Relaxed crystal structures

PbYbS2 (R-3m), relaxed in r2SCAN:
{"group": "R-3m", "cell": {"a": 4.072, "c": 20.43}, "sites": [["Yb", "3a", 0, 0, 0], ["Pb", "3b", 0, 0, 0.5], ["S", "6c", 0, 0, 0.2581]]}

PbLuS2 (R-3m), relaxed in r2SCAN:
{"group": "R-3m", "cell": {"a": 3.781, "c": 24.023}, "sites": [["Lu", "3a", 0, 0, 0], ["Pb", "3b", 0, 0, 0.5], ["S", "6c", 0, 0, 0.2703]]}

Yb2ZrS4 (Cmmm), relaxed in r2SCAN:
{"group": "Cmmm", "cell": {"a": 7.907, "b": 10.885, "c": 3.814}, "sites": [["Zr", "2a", 0, 0, 0], ["Yb", "4f", 0.25, 0.25, 0.5], ["S", "4h", 0.2249, 0, 0.5], ["S", "4i", 0, 0.2406, 0]]}

Yb2TiS4 (Cmmm), relaxed in r2SCAN:
{"group": "Cmmm", "cell": {"a": 7.913, "b": 10.712, "c": 3.733}, "sites": [["Ti", "2a", 0, 0, 0], ["Yb", "4f", 0.25, 0.25, 0.5], ["S", "4h", 0.2129, 0, 0.5], ["S", "4i", 0, 0.2374, 0]]}

Yb2PtS4 (Cmmm), relaxed in r2SCAN:
{"group": "Cmmm", "cell": {"a": 7.866, "b": 10.734, "c": 3.778}, "sites": [["Pt", "2a", 0, 0, 0], ["Yb", "4f", 0.25, 0.25, 0.5], ["S", "4h", 0.2031, 0, 0.5], ["S", "4i", 0, 0.2351, 0]]}

Lu2PtS4 (Cmmm), relaxed in r2SCAN:
{"group": "Cmmm", "cell": {"a": 7.474, "b": 10.773, "c": 3.653}, "sites": [["Pt", "2a", 0, 0, 0], ["Lu", "4f", 0.25, 0.25, 0.5], ["S", "4h", 0.203, 0, 0.5], ["S", "4i", 0, 0.3039, 0]]}

Yb2SnS4 (Cmmm), relaxed in r2SCAN:
{"group": "Cmmm", "cell": {"a": 7.956, "b": 11.095, "c": 3.865}, "sites": [["Sn", "2a", 0, 0, 0], ["Yb", "4f", 0.25, 0.25, 0.5], ["S", "4h", 0.231, 0, 0.5], ["S", "4i", 0, 0.2427, 0]]}

YbMnS2 (R-3m), relaxed in r2SCAN:
{"group": "R-3m", "cell": {"a": 3.839, "c": 18.354}, "sites": [["Yb", "3a", 0, 0, 0], ["Mn", "3b", 0, 0, 0.5], ["S", "6c", 0, 0, 0.2443]]}

Yb2ZrS4 (C2/m), relaxed in r2SCAN:
{"group": "C2/m", "cell": {"a": 12.457, "b": 3.838, "c": 6.957, "beta": 104.54}, "sites": [["Zr", "2a", 0, 0, 0], ["Yb", "4i", 0.2323, 0, 0.7368], ["S", "4i", 0.1311, 0, 0.3432], ["S", "4i", 0.6168, 0, 0.8891]]}

Yb2ZrS4 (I4/mmm), relaxed in BEEF-vdW:
{"group": "I4/mmm", "cell": {"a": 5.411, "c": 11.098}, "sites": [["Zr", "2a", 0, 0, 0], ["Yb", "4d", 0, 0.5, 0.25], ["S", "4c", 0, 0.5, 0], ["S", "4e", 0, 0, 0.2319]]}

Yb2ZrS4 (I4/mmm), relaxed in r2SCAN:
{"group": "I4/mmm", "cell": {"a": 5.357, "c": 10.958}, "sites": [["Zr", "2a", 0, 0, 0], ["Yb", "4d", 0, 0.5, 0.25], ["S", "4c", 0, 0.5, 0], ["S", "4e", 0, 0, 0.2347]]}
